Relaxed surfaces of TlAg2Zn2As3O12 (I41/acd)

Miller indices refer to the conventional cell with roughly a = 12.5 Å, c = 12.5 Å. A slab's termination, or an adsorbate's site, needn't be the most stable one. Unless it was free, the lattice is the bulk crystal's, which may come from another functional.

A (001) slab (16 Ag, 24 As, 96 O, 8 Tl and 16 Zn atoms), relaxed in r2SCAN with the first 64 atoms held:
160
Lattice="12.5366 0 0 0 12.5366 0 0 0 26.325" pbc="T T F"
O 8.737 1.21 11.161
O 3.8 5.058 11.161
O 10.068 7.478 11.161
O 2.468 11.327 11.161
O 5.121 2.556 11.394
O 7.416 3.712 11.394
O 1.148 8.824 11.394
O 11.389 9.98 11.394
As 1.489 0 11.805
Ag 4.572 0 11.805
As 7.757 0 11.805
Ag 10.84 0 11.805
Zn 3.134 3.134 11.805
Zn 9.402 3.134 11.805
Ag 1.696 6.268 11.805
As 4.779 6.268 11.805
Ag 7.964 6.268 11.805
As 11.048 6.268 11.805
Zn 3.134 9.402 11.805
Zn 9.402 9.402 11.805
O 11.389 2.556 12.216
O 1.148 3.712 12.216
O 7.416 8.824 12.216
O 5.121 9.98 12.216
O 2.468 1.21 12.45
O 10.068 5.058 12.45
O 3.8 7.478 12.45
O 8.737 11.327 12.45
O 6.702 0.683 12.985
O 5.835 5.585 12.985
O 12.103 6.952 12.985
O 0.433 11.853 12.985
As 0 3.134 13.34
Tl 6.268 3.134 13.34
Tl 0 9.402 13.34
As 6.268 9.402 13.34
O 8.719 2.701 13.696
O 3.818 3.568 13.696
O 10.086 8.969 13.696
O 2.451 9.836 13.696
O 10.613 0.666 14.231
O 1.924 5.602 14.231
O 8.192 6.934 14.231
O 4.344 11.871 14.231
O 0.578 1.986 14.465
O 11.959 4.282 14.465
O 5.69 8.255 14.465
O 6.846 10.55 14.465
Zn 0 0 14.876
Zn 6.268 0 14.876
Ag 3.134 1.438 14.876
As 9.402 1.645 14.876
As 3.134 4.623 14.876
Ag 9.402 4.83 14.876
Zn 0 6.268 14.876
Zn 6.268 6.268 14.876
Ag 3.134 7.706 14.876
As 9.402 7.913 14.876
As 3.134 10.892 14.876
Ag 9.402 11.099 14.876
O 5.69 1.986 15.286
O 6.846 4.282 15.286
O 0.578 8.255 15.286
O 11.959 10.55 15.286
Tl 6.125 3.046 6.793
Tl 12.394 9.491 6.793
As 12.368 3.703 7.286
As 6.1 8.833 7.286
O 3.64 2.639 7.469
O 9.908 9.897 7.469
O 8.64 3.362 7.567
O 10.94 4.864 7.641
O 4.672 7.672 7.641
O 2.372 9.175 7.567
O 1.766 0.562 8.043
O 8.034 11.975 8.043
O 12.02 2.314 8.319
O 5.751 10.222 8.319
As 9.541 4.369 8.538
O 0.82 4.532 8.477
O 7.088 8.005 8.477
As 3.272 8.168 8.538
Ag 9.286 1.452 8.609
As 3.044 1.552 8.596
As 9.312 10.985 8.596
Ag 3.018 11.084 8.609
Ag 3.422 4.657 8.662
Ag 9.691 7.879 8.662
Zn 0.001 0.061 8.873
O 8.724 5.797 8.915
O 2.456 6.739 8.915
Zn 6.269 12.475 8.873
O 4.282 0.41 9.002
O 10.55 12.126 9.002
O 6.693 1.907 9.157
O 5.899 4.408 9.18
Zn 6.809 6.158 9.164
Zn 0.54 6.379 9.164
O 12.168 8.128 9.18
O 0.425 10.629 9.157
O 2.498 2.501 9.924
O 10.096 3.566 9.927
O 3.828 8.971 9.927
O 8.766 10.036 9.924
As 6.276 3.119 10.241
As 0.008 9.418 10.241
Tl 0.074 3.11 10.288
Tl 6.343 9.427 10.288
O 0.383 0.708 10.688
O 12.095 5.558 10.651
O 5.827 6.979 10.651
O 6.651 11.829 10.688
O 8.263 0.553 15.506
O 4.274 5.715 15.503
O 10.542 6.822 15.503
O 1.995 11.983 15.506
O 10.037 2.787 15.954
O 2.499 3.483 15.954
O 8.768 9.054 15.954
O 3.768 9.749 15.954
As 6.268 3.134 16.475
As 0 9.403 16.475
Tl 0 3.134 16.609
Tl 6.268 9.403 16.609
O 11.848 0.779 16.681
O 0.689 5.491 16.681
O 6.957 7.045 16.681
O 5.58 11.758 16.681
O 7.493 2.537 17.435
O 5.042 3.732 17.434
O 11.311 8.804 17.434
O 1.225 9.999 17.435
Zn 9.337 3.044 17.813
Zn 3.2 3.225 17.813
Zn 9.468 9.312 17.813
Zn 3.068 9.492 17.813
O 3.815 1.119 17.928
O 8.723 5.149 17.931
O 2.454 7.388 17.931
O 10.083 11.417 17.928
As 11.148 0.244 18.129
O 1.444 2.354 18.122
O 11.093 3.915 18.121
As 1.389 6.025 18.129
As 7.657 6.512 18.129
O 4.825 8.622 18.121
O 7.712 10.182 18.122
As 4.879 12.292 18.129
Ag 1.876 0.393 18.369
Ag 10.661 5.876 18.371
Ag 4.393 6.661 18.371
Ag 8.144 12.144 18.369
O 9.885 1.285 18.665
O 2.652 4.984 18.665
O 8.92 7.553 18.665
O 3.617 11.252 18.665
O 6.2 0.081 19.128
O 6.336 6.187 19.129
O 0.068 6.349 19.129
O 12.469 12.456 19.128

A (110) slab (16 Ag, 24 As, 96 O, 8 Tl and 16 Zn atoms), relaxed in r2SCAN with the first 88 atoms held:
160
Lattice="10.7837 0 0 -3.7907 10.0955 0 0 0 32.1294" pbc="T T F"
O 6.713 0.52 11.456
O 5.672 9.576 11.456
Zn 1.748 2.524 11.632
Zn 7.14 2.524 11.632
Zn -0.147 7.572 11.632
Zn 5.245 7.572 11.632
O 7.568 4.528 11.809
O 4.817 5.567 11.809
O 0.817 0.869 12.422
O 0.784 9.227 12.422
O 9.013 2.011 12.522
O 3.372 8.084 12.522
O 3.473 1.829 12.628
O -1.872 8.266 12.628
As 9.918 0.6 12.685
As 2.467 9.496 12.685
Ag -0.909 4.365 12.832
Ag 2.511 5.731 12.832
O 6.087 2.753 13.446
O 6.297 7.342 13.446
O 1.384 3.56 13.464
O 0.217 6.535 13.464
Tl 2.696 0 13.849
As 4.444 2.524 13.849
Tl 6.192 5.048 13.849
As -2.843 7.572 13.849
O 6.49 0.023 14.233
O 5.894 10.072 14.233
O 4.081 4.143 14.251
O 8.304 5.953 14.251
Ag 8.126 1.841 14.865
Ag 4.259 8.255 14.865
As 0.883 3.123 15.012
As 0.718 6.972 15.012
O 4.135 1.37 15.069
O -2.534 8.725 15.069
O -0.757 3.475 15.175
O 2.358 6.621 15.175
O 1.222 1.454 15.275
O 0.379 8.642 15.275
O 7.162 3.943 15.888
O 5.222 6.153 15.888
Zn 0 0 16.065
Zn 5.392 0 16.065
Zn -1.895 5.048 16.065
Zn 3.496 5.048 16.065
O 1.77 3.943 16.242
O -0.169 6.153 16.242
O 6.614 1.454 16.854
O 5.771 8.642 16.854
O 4.635 3.475 16.954
O 7.75 6.621 16.954
O 9.527 1.37 17.061
As 6.275 3.123 17.118
As 6.11 6.972 17.118
O 2.858 8.725 17.061
Ag 2.734 1.841 17.264
Ag -1.133 8.255 17.264
O 1.098 0.023 17.896
O -1.311 4.143 17.878
O 2.912 5.953 17.878
O 0.503 10.072 17.896
Tl 8.088 0 18.281
As -0.948 2.524 18.281
Tl 0.801 5.048 18.281
As 2.549 7.572 18.281
O 0.696 2.753 18.684
O 6.776 3.56 18.666
O 5.609 6.535 18.666
O 0.906 7.342 18.684
Ag 4.482 4.365 19.298
Ag 7.902 5.731 19.298
As 4.526 0.6 19.444
As -2.925 9.496 19.444
O 8.865 1.829 19.501
O 3.52 8.266 19.501
O 3.621 2.011 19.607
O -2.02 8.084 19.607
O 6.209 0.869 19.707
O 6.176 9.227 19.707
O 2.176 4.528 20.32
O -0.575 5.567 20.32
Zn 1.748 2.524 20.497
Zn 7.14 2.524 20.497
Zn -0.147 7.572 20.497
Zn 5.245 7.572 20.497
O 1.321 0.52 20.674
O 0.28 9.576 20.674
O 7.408 0.868 7.205
O -1.54 7.424 7.267
O 2.392 0.084 7.409
Tl 5.206 9.777 7.45
O 2.225 2.95 7.587
O 6.64 8.444 7.593
O 4.634 1.541 7.732
O -0.786 3.546 7.827
Zn 5.894 0.032 7.868
O 0.757 8.605 7.999
As 3.006 1.618 8.178
Tl -1.146 5.546 8.194
O 1.281 5.901 8.174
As -1.014 8.707 8.216
Ag 6.645 2.909 8.341
Ag 5.578 6.765 8.316
O 3.166 8.193 8.445
O -0.329 1.07 8.674
As 1.807 7.357 8.896
O 7.548 5.127 8.984
O 4.231 5.246 9.036
Zn 1.808 4.187 9.05
As -0.848 2.542 9.258
O 2.742 1.401 9.814
O 8.394 2.552 9.881
O -1.163 8.631 9.851
Ag -3.366 9.387 9.953
O 0.366 3.269 10.233
Ag 4.73 0.74 10.497
O 5.424 3.172 10.523
As 4.402 4.504 10.529
O 1.464 7.267 10.505
As 7.846 5.676 10.58
O -1.24 5.967 10.566
O 6.964 7.085 10.745
O 2.754 4.1 10.822
O 8.146 4.1 21.308
O 1.572 7.085 21.385
As 2.455 5.676 21.549
Ag 10.122 0.74 21.633
O 0.032 3.172 21.607
As -0.989 4.504 21.6
O 4.152 5.967 21.564
O 6.856 7.267 21.624
O 5.758 3.269 21.896
O 3.002 2.552 22.248
Ag 2.025 9.387 22.176
O 8.134 1.401 22.316
O 4.229 8.631 22.278
As 4.544 2.542 22.872
Zn 7.2 4.187 23.079
O 2.156 5.127 23.145
O -1.161 5.246 23.094
As 7.199 7.357 23.234
O 5.063 1.07 23.455
O -2.226 8.193 23.685
Ag 1.253 2.909 23.789
Ag 0.186 6.765 23.813
Tl 4.245 5.546 23.935
As 4.378 8.707 23.914
As 8.398 1.618 23.952
O 6.673 5.901 23.955
O 6.149 8.605 24.13
Zn 0.502 0.032 24.262
O 4.606 3.546 24.302
O 10.026 1.541 24.398
O 7.617 2.95 24.543
O 1.248 8.444 24.536
O 7.784 0.084 24.721
Tl -0.186 9.777 24.68
O 2.016 0.868 24.924
O 3.852 7.424 24.862

A (001) slab (16 Ag, 24 As, 96 O, 8 Tl and 16 Zn atoms), relaxed in r2SCAN with the first 76 atoms held:
160
Lattice="12.5366 0 0 0 12.5366 0 0 0 28.9292" pbc="T T F"
O 8.719 2.701 11.75
O 3.818 3.568 11.75
O 10.086 8.969 11.75
O 2.451 9.836 11.75
O 10.613 0.666 12.285
O 1.924 5.602 12.285
O 8.192 6.934 12.285
O 4.344 11.871 12.285
O 0.578 1.986 12.519
O 11.959 4.282 12.519
O 5.69 8.255 12.519
O 6.846 10.55 12.519
Zn 0 0 12.929
Zn 6.268 0 12.929
Ag 3.134 1.438 12.929
As 9.402 1.645 12.929
As 3.134 4.623 12.929
Ag 9.402 4.83 12.929
Zn 0 6.268 12.929
Zn 6.268 6.268 12.929
Ag 3.134 7.706 12.929
As 9.402 7.913 12.929
As 3.134 10.892 12.929
Ag 9.402 11.099 12.929
O 5.69 1.986 13.34
O 6.846 4.282 13.34
O 0.578 8.255 13.34
O 11.959 10.55 13.34
O 8.192 0.666 13.574
O 4.344 5.602 13.574
O 10.613 6.934 13.574
O 1.924 11.871 13.574
O 10.086 2.701 14.109
O 2.451 3.568 14.109
O 8.719 8.969 14.109
O 3.818 9.836 14.109
Tl 0 3.134 14.465
As 6.268 3.134 14.465
As 0 9.402 14.465
Tl 6.268 9.402 14.465
O 12.103 0.683 14.82
O 0.433 5.585 14.82
O 6.702 6.952 14.82
O 5.835 11.853 14.82
O 3.8 1.21 15.355
O 8.737 5.058 15.355
O 2.468 7.478 15.355
O 10.068 11.327 15.355
O 7.416 2.556 15.589
O 5.121 3.712 15.589
O 11.389 8.824 15.589
O 1.148 9.98 15.589
Ag 1.696 0 16
As 4.779 0 16
Ag 7.964 0 16
As 11.048 0 16
Zn 3.134 3.134 16
Zn 9.402 3.134 16
As 1.489 6.268 16
Ag 4.572 6.268 16
As 7.757 6.268 16
Ag 10.84 6.268 16
Zn 3.134 9.402 16
Zn 9.402 9.402 16
O 1.148 2.556 16.411
O 11.389 3.712 16.411
O 5.121 8.824 16.411
O 7.416 9.98 16.411
O 10.068 1.21 16.644
O 2.468 5.058 16.644
O 8.737 7.478 16.644
O 3.8 11.327 16.644
O 5.835 0.683 17.179
O 6.702 5.585 17.179
O 0.433 6.952 17.179
O 12.103 11.853 17.179
O 0.126 7.971 7.475
O 12.41 10.834 7.475
Tl 6.268 9.402 7.84
Tl 0 3.134 7.887
As 0 9.402 8.289
O 5.724 6.799 8.427
O 6.813 12.006 8.427
O 0.742 0.725 8.628
O 11.795 5.544 8.628
O 8.775 1.461 9.027
O 3.761 4.808 9.027
Ag 1.232 6.529 9.045
Ag 11.305 12.276 9.045
O 9.582 7.326 9.271
O 2.955 11.479 9.271
As 7.965 0.049 9.512
As 4.571 6.219 9.512
O 1.235 9.221 9.529
O 11.301 9.583 9.529
As 1.785 0.092 9.793
As 10.752 6.176 9.793
O 3.321 7.375 9.762
O 9.215 11.429 9.762
Ag 7.597 6.429 9.889
Zn 9.397 9.334 9.938
Zn 3.14 9.47 9.938
Ag 4.94 12.376 9.889
Zn 9.56 2.928 10.037
Zn 2.977 3.34 10.037
O 2.856 1.352 10.287
O 11.424 2.485 10.273
O 1.112 3.783 10.273
O 9.68 4.917 10.287
O 7.479 8.955 10.279
O 5.057 9.85 10.279
O 6.918 0.348 10.875
O 5.618 5.92 10.875
Tl 6.268 3.134 10.983
O 11.805 6.828 10.983
O 0.732 11.977 10.983
As 0 3.134 11.358
Tl 0 9.402 11.393
As 6.268 9.402 11.361
Tl 6.268 3.134 17.534
As 0 3.134 17.592
As 6.268 9.402 17.575
O 3.741 2.429 17.928
O 8.796 3.839 17.928
Tl 0 9.402 17.978
O 2.834 8.761 18.06
O 9.703 10.044 18.06
O 1.785 0.359 18.549
O 10.752 5.909 18.549
O 11.787 2.034 18.597
O 0.75 4.234 18.597
O 6.72 8.156 18.577
O 5.816 10.649 18.577
Zn 12.358 0.242 18.892
Zn 0.179 6.027 18.892
Zn 6.286 6.312 19.023
Ag 9.143 8.147 18.963
Ag 3.394 10.658 18.963
Zn 6.251 12.493 19.023
As 3.079 1.346 19.095
As 9.457 4.922 19.095
O 4.183 6.456 19.321
O 8.353 12.349 19.321
O 6.36 1.885 19.403
O 6.177 4.383 19.403
As 3.018 7.718 19.482
As 9.518 11.087 19.482
O 4.174 0.1 19.578
O 8.362 6.168 19.578
O 1.589 6.926 19.885
O 10.948 11.879 19.885
Ag 9.194 1.948 19.958
Ag 3.342 4.32 19.958
O 2.53 2.372 20.309
O 10.007 3.897 20.309
O 3.448 8.984 20.507
O 9.088 9.821 20.507
As 6.268 3.134 20.625
O 7.687 2.896 21.45
O 4.849 3.373 21.45

A (101) slab (16 Ag, 24 As, 96 O, 8 Tl and 16 Zn atoms), relaxed in r2SCAN with the first 101 atoms held:
160
Lattice="10.7837 0 0 3.4965 10.2011 0 0 0 33.8055" pbc="T T F"
O 7.96 1.302 11.586
O 4.889 4.311 11.6
O 8.084 4.288 11.64
Ag 1.057 0.755 11.72
Tl 11.879 4.634 11.81
O 9.999 6.303 11.761
O 6.592 9.271 11.81
As 8.235 9.734 11.81
As 8.317 5.941 11.865
O 2.569 2.675 12.368
O 10.439 2.895 12.397
O 5.111 6.97 12.543
O 11.295 8.887 12.521
As 8.3 0.247 12.907
Ag 6.448 2.839 12.907
As 4.656 5.348 12.907
Ag 2.805 7.94 12.907
O 9.94 0.215 13.293
O 2.974 5.443 13.271
O 7.862 6.456 13.446
O 8.598 9.283 13.417
As 2.908 2.077 13.949
As 10.13 3.385 14.004
O 11.102 4.789 14.004
Tl 6.487 8.485 14.004
O 2.02 0.603 14.053
Ag 10.169 7.264 14.094
O 7.412 0.911 14.228
O 4.548 1.762 14.174
O 5.562 4.791 14.214
O 8.487 3.622 14.402
O 4.375 8.388 14.989
Zn 0.294 0.21 15.1
Zn 5.686 0.21 15.1
O 2.407 3.206 15.095
Zn 2.043 5.311 15.1
Zn 7.434 5.311 15.1
O 12.462 7.415 15.106
O 10.493 2.234 15.211
O 6.382 7 15.798
O 9.307 5.83 15.986
O 10.321 8.86 16.027
O 7.457 9.711 15.973
Ag 4.7 3.358 16.107
O 12.848 10.018 16.148
Tl 8.382 2.136 16.197
O 3.767 5.832 16.197
As 4.738 7.237 16.197
As 11.961 8.544 16.252
O 6.271 1.338 16.784
O 7.007 4.165 16.754
O 1.433 0.205 16.907
O 11.895 5.178 16.929
As 3.072 0.173 17.294
Ag 1.28 2.682 17.294
As 10.212 5.274 17.294
Ag 8.42 7.782 17.294
O 3.574 1.735 17.68
O 9.757 3.651 17.658
O 4.429 7.726 17.803
O 12.3 7.947 17.833
As 6.552 4.68 18.336
As 6.634 0.887 18.39
O 8.277 1.351 18.39
O 4.869 4.318 18.439
Tl 2.99 5.988 18.39
Ag 13.812 9.867 18.48
O 6.785 6.334 18.56
O 9.979 6.311 18.601
O 6.908 9.319 18.614
O 9.821 9.457 18.789
O 2.213 4.022 19.376
O 11.202 1.786 19.492
Zn 3.938 2.813 19.487
Zn 9.33 2.813 19.487
O 7.457 3.84 19.481
Zn 5.686 7.914 19.487
Zn 11.078 7.914 19.487
O 5.663 1.604 19.598
O 12.335 6.37 20.185
O 4.464 6.508 20.359
O 4.588 9.493 20.413
O 12.176 9.517 20.373
O 3.006 1.308 20.534
Ag 8.344 5.96 20.493
As 1.324 0.946 20.638
O 10.382 4.275 20.583
As 12.026 4.739 20.583
Tl 8.382 9.839 20.583
O 9.856 7.881 21.141
O 6.943 8.101 21.17
O 8.902 1.975 21.316
O 4.302 3.892 21.294
As 8.447 0.353 21.68
Ag 6.596 2.944 21.68
As 4.803 5.453 21.68
Ag 2.952 8.045 21.68
O 6.765 0.448 22.044
O 6.443 5.421 22.066
O 0.869 1.461 22.219
O 1.605 4.288 22.19
Tl 4.194 7.545 6.824
O 2.025 0.941 7.279
O 10.704 3.35 7.328
O 2.535 6.067 7.901
O 3.225 9.343 8.007
O 8.065 10.15 8.034
O 9.685 5.88 8.32
As 2.963 0.064 8.432
Ag 1.193 2.307 8.544
As 9.848 4.256 8.506
Ag 8.278 7.661 8.636
O 5.998 8.69 8.845
Tl 6.736 0.843 9.048
O 8.416 3.462 9.007
As 3.143 5.521 9.329
O 3.156 3.827 9.456
Ag 6.518 4.679 9.54
O 4.736 6.133 9.505
As 13.501 9.496 9.57
O 2.53 1.211 9.716
O 11.866 9.024 9.674
O 10.928 3.694 9.827
O 10.216 0.948 10.016
O 12.854 6.084 10.623
Zn 5.462 7.727 10.588
O 9.136 8.928 10.647
Zn 9.163 2.585 10.743
O 7.385 6.725 10.701
Zn 3.842 2.657 10.834
Zn 10.843 7.919 10.846
O 3.656 8.685 10.765
O 4.959 1.163 11.419
Tl 10.106 3.51 22.75
As 10.217 7.311 22.795
O 7.657 10.008 22.811
Ag 3.106 2.161 22.933
O 3.945 6.244 22.9
As 6.637 8.588 22.87
O 12.851 9.874 22.937
O 9.384 5.822 22.96
O 11.864 6.955 23.187
O 5.088 9.1 23.313
Zn 2.373 5.436 23.631
Zn 0.301 0.311 23.653
Zn 5.924 0.412 23.863
O 5.083 2.237 23.929
O 8.192 3.535 23.874
Zn 7.187 5.449 23.909
O 7.174 7.435 23.926
O 9.832 8.524 23.899
O 10.194 1.951 24.413
O 3.084 3.884 24.548
O 7.614 0.925 24.861
Ag 11.894 8.931 24.94
O 5.711 4.78 24.95
As 8.573 2.314 25.13
As 4.692 3.47 25.143
O 4.588 2.772 26.615
O 8.667 2.905 26.621

A (100) slab (16 Ag, 24 As, 96 O, 8 Tl and 16 Zn atoms), relaxed in r2SCAN with the first 66 atoms held:
160
Lattice="12.2809 0 0 0 12.5366 0 0 0 27.7087" pbc="T T F"
Ag 9.211 0 11.364
Ag 3.07 6.268 11.364
O 11.636 0.666 11.592
O 5.496 5.602 11.592
O 0.645 6.934 11.592
O 6.785 11.871 11.592
O 3.715 1.21 12.137
O 1.179 2.701 12.119
O 7.32 3.568 12.119
O 9.855 5.058 12.137
O 8.566 7.478 12.137
O 11.102 8.969 12.119
O 4.961 9.836 12.119
O 2.425 11.327 12.137
Ag 6.14 1.438 12.802
As 0 1.645 12.802
Zn 3.07 3.134 12.802
Zn 9.211 3.134 12.802
As 6.14 4.623 12.802
Ag 0 4.83 12.802
Ag 6.14 7.706 12.802
As 0 7.913 12.802
Zn 3.07 9.402 12.802
Zn 9.211 9.402 12.802
As 6.14 10.892 12.802
Ag 0 11.099 12.802
O 8.566 1.21 13.468
O 11.102 2.701 13.486
O 4.961 3.568 13.486
O 2.425 5.058 13.468
O 3.715 7.478 13.468
O 1.179 8.969 13.486
O 7.32 9.836 13.486
O 9.855 11.327 13.468
O 0.645 0.666 14.012
O 6.785 5.602 14.012
O 11.636 6.934 14.012
O 5.496 11.871 14.012
Ag 3.07 0 14.24
Ag 9.211 6.268 14.24
As 9.211 0 14.447
As 3.07 6.268 14.447
O 2.659 2.556 14.789
O 8.8 3.712 14.789
O 9.622 8.824 14.789
O 3.481 9.98 14.789
O 6.551 1.986 15.359
O 0.411 4.282 15.359
O 5.729 8.255 15.359
O 11.87 10.55 15.359
O 10.39 0.683 15.503
O 4.249 5.585 15.503
O 1.891 6.952 15.503
O 8.031 11.853 15.503
Zn 0 0 15.937
Zn 6.14 0 15.937
As 1.535 3.134 15.937
Tl 4.605 3.134 15.937
As 7.676 3.134 15.937
Tl 10.746 3.134 15.937
Zn 0 6.268 15.937
Zn 6.14 6.268 15.937
Tl 1.535 9.402 15.937
As 4.605 9.402 15.937
Tl 7.676 9.402 15.937
As 10.746 9.402 15.937
O 9.947 1.244 7.433
O 3.807 5.024 7.433
O 2.334 7.513 7.433
O 8.474 11.292 7.433
As 9.211 0 8.205
As 3.07 6.268 8.205
O 3.491 2.493 8.533
O 9.631 3.775 8.533
O 8.79 8.762 8.533
O 2.65 10.043 8.533
O 12.004 2.031 9.074
O 5.864 4.237 9.074
O 0.277 8.299 9.074
O 6.417 10.506 9.074
O 8.003 0.721 9.319
O 1.863 5.547 9.319
O 4.278 6.99 9.319
O 10.418 11.815 9.319
Tl 1.645 3.125 9.636
As 4.65 3.114 9.581
Tl 7.785 3.144 9.636
As 10.791 3.155 9.581
As 1.49 9.423 9.581
Tl 4.496 9.412 9.636
As 7.631 9.382 9.581
Tl 10.636 9.393 9.636
Zn 12.235 0.081 9.771
Zn 6.094 6.188 9.771
Zn 0.046 6.349 9.771
Zn 6.186 12.456 9.771
O 1.853 0.675 10.134
O 5.773 1.919 10.09
O 11.914 4.35 10.09
O 7.993 5.594 10.134
O 10.428 6.943 10.134
O 6.508 8.187 10.09
O 0.367 10.618 10.09
O 4.288 11.862 10.134
O 9.753 2.546 10.823
O 3.612 3.723 10.823
O 2.528 8.814 10.823
O 8.669 9.991 10.823
As 3.07 0 11.113
As 9.211 6.268 11.113
O 4.255 0.727 16.455
O 10.395 5.542 16.455
O 8.026 6.995 16.455
O 1.886 11.81 16.455
O 0.451 1.983 16.582
O 6.591 4.285 16.582
O 11.83 8.252 16.582
O 5.689 10.553 16.582
O 8.781 2.5 17.093
O 2.64 3.768 17.093
O 3.5 8.768 17.093
O 9.641 10.037 17.093
As 3.07 0 17.444
As 9.211 6.268 17.444
Ag 9.211 0 17.669
Ag 3.07 6.268 17.669
O 6.709 0.704 18.014
O 0.569 5.565 18.014
O 5.572 6.972 18.014
O 11.712 11.833 18.014
O 2.364 1.134 18.477
O 8.504 5.135 18.477
O 9.917 7.402 18.477
O 3.777 11.403 18.477
O 4.858 2.871 18.7
O 10.999 3.397 18.7
O 7.423 9.139 18.7
O 1.282 9.666 18.7
Zn 2.852 2.97 18.91
Zn 8.992 3.299 18.91
Zn 9.429 9.238 18.91
Zn 3.288 9.567 18.91
Ag 12.22 1.359 19.168
Ag 6.079 4.909 19.168
Ag 0.061 7.627 19.168
Ag 6.201 11.178 19.168
As 6.067 1.708 19.252
As 12.208 4.56 19.252
As 6.214 7.977 19.252
As 0.073 10.828 19.252
O 7.353 2.707 19.797
O 1.213 3.561 19.797
O 4.927 8.976 19.797
O 11.068 9.829 19.797
O 5.349 0.723 20.402
O 11.49 5.546 20.402
O 6.932 6.991 20.402
O 0.791 11.814 20.402
Ag 3.07 0 20.591
Ag 9.211 6.268 20.591
